Relaxed surfaces of NbTi2B4Hg (P-6m2)

Miller indices refer to the conventional cell with roughly a = 3.1 Å, c = 10.9 Å. A slab's termination, or an adsorbate's site, needn't be the most stable one. Unless it was free, the lattice is the bulk crystal's, which may come from another functional.

A (0001) slab (4 B, 1 Hg, 1 Nb and 2 Ti atoms), relaxed in PBEsol with the first 4 atoms held:
8
Lattice="3.0762 0 0 -1.5381 2.6641 0 0 0 23.3833" pbc="T T F"
Ti 0 0 9.714
B 1.538 0.888 11.171
B 0 1.776 11.188
Nb 0 0 12.854
Hg 0 1.776 7.412
B 1.538 0.888 14.531
B 0 1.776 14.529
Ti 0 0 15.982
